Relaxed structures: F-43m CuI(110) on P63/m Ba4Ta2O9(10-10)

4 cells of CuI(110) on 1 of Ba4Ta2O9(10-10), with [001] along [1-210]; the film is strained by +1.4% and −3.0% in the plane and +0.5% along its normal. The learned potential PET-MAD placed the film on the substrate, for up to three pairs of terminations. DFT then relaxed up to 6 Å on each side of the interface, with the rest of the substrate held and the rest of the film rigid, and the same atoms of each slab alone.

The interface (32 Ba, 36 Cu, 36 I, 72 O and 16 Ta atoms), relaxed in r2SCAN+rVV10:
192
Lattice="6.0694 0 0 0 16.4172 0 0 0 56" pbc="T T F"
O 5.56 9.933 7.193
Ba 3.077 10.426 7.197
Ba 3.089 14.191 7.196
O 5.569 14.692 7.2
O 1.23 12.307 7.822
O 4.557 12.311 8.263
Ta 0.007 10.805 8.742
Ta 0.015 13.809 8.744
O 1.645 9.925 9.2
O 1.654 14.685 9.204
O 4.831 10.023 9.954
O 4.841 14.597 9.957
O 0.296 12.307 10.314
Ba 3.052 8.214 10.602
Ba 3.039 12.316 10.582
Ba 3.061 16.407 10.595
Ba 3.114 4.103 10.944
O 5.847 4.1 10.932
O 1.495 1.842 11.303
O 1.492 6.356 11.302
O 4.533 1.688 11.801
O 4.531 6.513 11.802
Ta 0.064 2.595 12.265
Ta 0.062 5.605 12.268
Ba 6.059 10.38 12.278
Ba 6.061 14.256 12.28
O 2.642 9.966 12.408
O 2.644 14.663 12.408
O 1.482 4.101 12.954
O 4.198 12.313 13.052
O 4.834 4.1 13.303
O 1.576 12.313 13.555
O 0.415 1.774 13.953
O 0.415 6.435 13.953
Ba 3.035 2.171 14.063
Ba 3.035 6.038 14.063
Ta 3.035 10.827 14.063
Ta 3.035 13.799 14.063
O 4.665 9.983 14.524
O 4.665 14.643 14.524
O 1.82 9.983 15.244
O 1.82 14.643 15.244
O 3.325 12.313 15.58
Ba 0 0 15.815
Ba 0 4.104 15.815
Ba 0 8.209 15.815
Ba 0 12.313 15.815
O 2.745 4.104 16.049
O 4.249 1.774 16.386
O 4.249 6.435 16.386
O 1.405 1.774 17.105
O 1.405 6.435 17.105
Ta 3.035 2.618 17.567
Ta 3.035 5.59 17.567
Ba 3.035 10.379 17.567
Ba 3.035 14.246 17.567
O 5.654 9.983 17.677
O 5.654 14.643 17.677
O 4.494 4.104 18.074
O 1.169 12.313 18.309
O 1.866 4.104 18.577
O 4.61 12.313 18.811
O 3.45 1.774 19.209
O 3.45 6.435 19.209
Ba 0 2.171 19.319
Ba 0 6.038 19.319
Ta 0 10.827 19.319
Ta 0 13.799 19.319
O 1.63 9.983 19.78
O 1.63 14.643 19.78
O 4.855 9.983 20.5
O 4.855 14.643 20.5
O 0.29 12.313 20.836
Ba 3.035 0 21.071
Ba 3.035 4.104 21.071
Ba 3.035 8.209 21.071
Ba 3.035 12.313 21.071
O 5.779 4.104 21.306
O 1.214 1.774 21.642
O 1.214 6.435 21.642
O 4.439 1.774 22.362
O 4.439 6.435 22.362
Ta 0 2.618 22.823
Ta 0 5.59 22.823
Ba 0 10.379 22.823
Ba 0 14.246 22.823
O 2.619 9.983 22.933
O 2.619 14.643 22.933
O 1.448 4.104 23.365
O 4.255 12.312 23.572
O 4.892 4.104 23.833
O 1.556 12.313 23.938
O 0.388 1.756 24.478
O 0.389 6.452 24.478
Ba 3.046 2.145 24.579
Ba 3.046 6.062 24.58
Ta 2.977 10.812 24.614
Ta 2.977 13.812 24.613
O 4.58 9.902 25.069
O 4.581 14.721 25.069
O 1.555 10.072 25.602
O 1.556 14.552 25.602
O 3.29 12.312 25.949
Ba 5.994 12.313 25.965
Ba 6.068 4.102 26.27
Ba 6.055 8.236 26.289
Ba 6.054 16.388 26.288
O 2.808 4.103 26.523
O 4.316 1.812 26.988
O 4.32 6.39 26.991
O 1.42 1.731 27.562
O 1.424 6.476 27.562
Ta 3.001 2.63 28.078
Ta 3.002 5.574 28.078
O 4.479 4.1 28.615
O 1.749 4.102 28.879
Ba 5.985 2.181 29.627
Ba 5.986 6.021 29.625
O 3.389 1.795 29.747
O 3.391 6.405 29.749
I 0.917 12.304 31.183
Cu 3.004 1.967 31.59
Cu 3.007 6.228 31.592
I 1.362 8.386 31.847
I 1.361 16.224 31.843
I 1.436 4.098 32.123
Cu 2.117 10.734 32.754
Cu 2.116 13.877 32.752
Cu 0.171 12.304 33.66
I 4.288 2 33.829
I 4.288 6.188 33.831
Cu 5.878 8.198 33.858
I 4.363 10.352 33.877
I 4.362 14.255 33.876
Cu 5.879 16.407 33.855
Cu 5.78 4.094 34.011
Cu 2.833 10.246 35.941
Cu 2.833 14.358 35.941
Cu 2.819 2.029 35.959
Cu 2.818 6.156 35.959
I 1.245 8.212 36.014
I 1.252 12.302 35.992
I 1.244 16.391 36.013
I 1.266 4.093 36.074
I 4.261 2.041 38.118
Cu 5.827 4.093 38.118
I 4.261 6.145 38.118
Cu 5.827 8.197 38.118
I 4.261 10.249 38.118
Cu 5.827 12.301 38.118
I 4.261 14.354 38.118
Cu 5.827 16.405 38.118
Cu 2.793 2.04 40.245
I 1.226 4.093 40.245
Cu 2.793 6.145 40.245
I 1.226 8.197 40.245
Cu 2.793 10.249 40.245
I 1.226 12.301 40.245
Cu 2.793 14.353 40.245
I 1.226 16.406 40.245
I 4.261 2.041 42.371
Cu 5.827 4.093 42.371
I 4.261 6.145 42.371
Cu 5.827 8.197 42.371
I 4.261 10.249 42.371
Cu 5.827 12.301 42.371
I 4.261 14.354 42.371
Cu 5.827 16.405 42.371
I 1.346 4.1 44.391
I 1.346 8.205 44.391
I 1.346 12.309 44.391
I 1.346 16.413 44.391
Cu 2.881 2.047 44.697
Cu 2.881 6.152 44.697
Cu 2.881 10.256 44.697
Cu 2.881 14.36 44.697
I 4.543 2.047 46.598
I 4.543 6.152 46.598
I 4.543 10.256 46.598
I 4.543 14.36 46.598
Cu 0.181 4.093 46.68
Cu 0.181 8.198 46.68
Cu 0.181 12.302 46.68
Cu 0.181 16.406 46.68
Cu 2.056 2.061 47.392
Cu 2.056 6.165 47.392
Cu 2.056 10.27 47.392
Cu 2.056 14.374 47.392
I 1.481 0.008 48.836
I 1.481 4.112 48.836
I 1.481 8.217 48.836
I 1.481 12.321 48.836

The strained slab of F-43m CuI(110) alone (36 Cu and 36 I atoms), relaxed in r2SCAN+rVV10:
72
Lattice="6.0694 0 0 0 16.4172 0 0 0 30.24" pbc="T T F"
I 1.397 4.14 6.519
I 1.421 12.341 6.528
I 1.412 16.414 6.53
I 1.424 8.225 6.588
Cu 2.328 2.079 7.624
Cu 2.086 10.312 7.923
Cu 1.944 14.382 8.028
Cu 1.848 6.155 8.09
Cu 0.102 4.176 8.7
I 4.417 6.121 8.736
Cu 0.078 8.084 8.728
Cu 0.143 12.263 8.705
I 4.46 14.292 8.747
Cu 0.095 16.257 8.693
I 4.556 2.016 8.798
I 4.517 10.219 8.776
Cu 2.908 2.03 10.74
Cu 2.833 6.13 10.719
Cu 2.872 10.245 10.705
Cu 2.85 14.359 10.709
I 1.316 4.062 10.96
I 1.313 8.195 10.975
I 1.323 12.292 10.976
I 1.317 16.412 10.953
I 4.25 2.032 13.008
Cu 5.817 4.084 13.008
I 4.25 6.136 13.008
Cu 5.817 8.188 13.008
I 4.25 10.241 13.008
Cu 5.817 12.293 13.008
I 4.25 14.345 13.008
Cu 5.817 16.397 13.008
Cu 2.782 2.032 15.135
I 1.216 4.084 15.135
Cu 2.782 6.136 15.135
I 1.216 8.189 15.135
Cu 2.782 10.24 15.135
I 1.216 12.293 15.135
Cu 2.782 14.345 15.135
I 1.216 16.397 15.135
I 4.25 2.032 17.261
Cu 5.817 4.084 17.261
I 4.25 6.136 17.261
Cu 5.817 8.188 17.261
I 4.25 10.241 17.261
Cu 5.817 12.293 17.261
I 4.25 14.345 17.261
Cu 5.817 16.397 17.261
I 1.335 4.092 19.281
I 1.335 8.196 19.281
I 1.335 12.301 19.281
I 1.335 16.405 19.281
Cu 2.87 2.039 19.587
Cu 2.87 6.143 19.587
Cu 2.87 10.248 19.587
Cu 2.87 14.352 19.587
I 4.532 2.039 21.488
I 4.532 6.143 21.488
I 4.532 10.247 21.488
I 4.532 14.352 21.488
Cu 0.171 4.085 21.57
Cu 0.171 8.189 21.57
Cu 0.171 12.294 21.57
Cu 0.171 16.398 21.57
Cu 2.046 2.052 22.282
Cu 2.046 6.157 22.282
Cu 2.046 10.261 22.282
Cu 2.046 14.365 22.282
I 1.471 -0.001 23.726
I 1.471 4.104 23.726
I 1.471 8.208 23.726
I 1.471 12.312 23.726
